Relaxed surfaces of MoWS4 (P-6m2)

Miller indices refer to the conventional cell with roughly a = 3.2 Å, c = 12.5 Å. A slab's termination, or an adsorbate's site, needn't be the most stable one. Unless it was free, the lattice is the bulk crystal's, which may come from another functional.

A (10-13) slab (10 Mo, 40 S and 10 W atoms), relaxed in r2SCAN+rVV10 with the first 22 atoms held:
60
Lattice="6.3429 0 0 1.5857 14.941 0 0 0 26.1957" pbc="T T F"
S 1.586 12.2 11.952
S 4.757 12.2 11.952
W 1.586 2.674 12.24
W 4.757 2.674 12.24
S 3.171 4.482 12.337
S 6.343 4.482 12.337
S 3.171 8.089 12.527
S 6.343 8.089 12.527
Mo 1.586 9.892 12.621
Mo 4.757 9.892 12.621
S 1.586 0.361 12.905
S 4.757 0.361 12.905
S 3.171 10.685 14.243
S 6.343 10.685 14.243
W 3.171 1.159 14.531
W 6.343 1.159 14.531
S 1.586 2.968 14.629
S 4.757 2.968 14.629
S 1.586 6.574 14.818
S 4.757 6.574 14.818
Mo 3.171 8.377 14.913
Mo 6.343 8.377 14.913
S 3.172 5.683 6.129
S 6.342 14.027 6.556
S 6.343 7.222 7.196
W 1.582 5.646 7.813
W 4.762 5.645 7.813
S 3.171 11.297 7.849
S 6.343 11.035 7.965
Mo 1.385 12.928 8.091
Mo 4.957 12.928 8.092
S 1.556 3.388 8.278
S 4.788 3.388 8.277
S 3.171 13.768 9.507
S 6.343 13.743 9.797
W 3.172 4.176 9.942
W 6.343 4.211 9.963
S 1.617 6.045 10.074
S 4.726 6.045 10.074
S 1.61 9.621 10.231
S 4.733 9.621 10.231
Mo 3.171 11.44 10.314
Mo 6.343 11.404 10.338
S 3.172 1.871 10.608
S 6.343 1.888 10.607
S 1.587 13.699 15.155
S 4.757 13.744 15.267
S 1.574 9.139 16.563
S 4.769 9.139 16.562
W 3.063 14.592 16.765
W 6.452 14.592 16.765
S 3.172 1.363 16.994
S 6.343 1.489 16.999
S 3.171 5.07 17.03
Mo 1.626 6.835 17.171
Mo 4.717 6.835 17.171
S 6.343 5.767 18.395
S 3.134 13.362 18.495
S 6.384 13.367 18.498
S 3.172 7.63 18.755
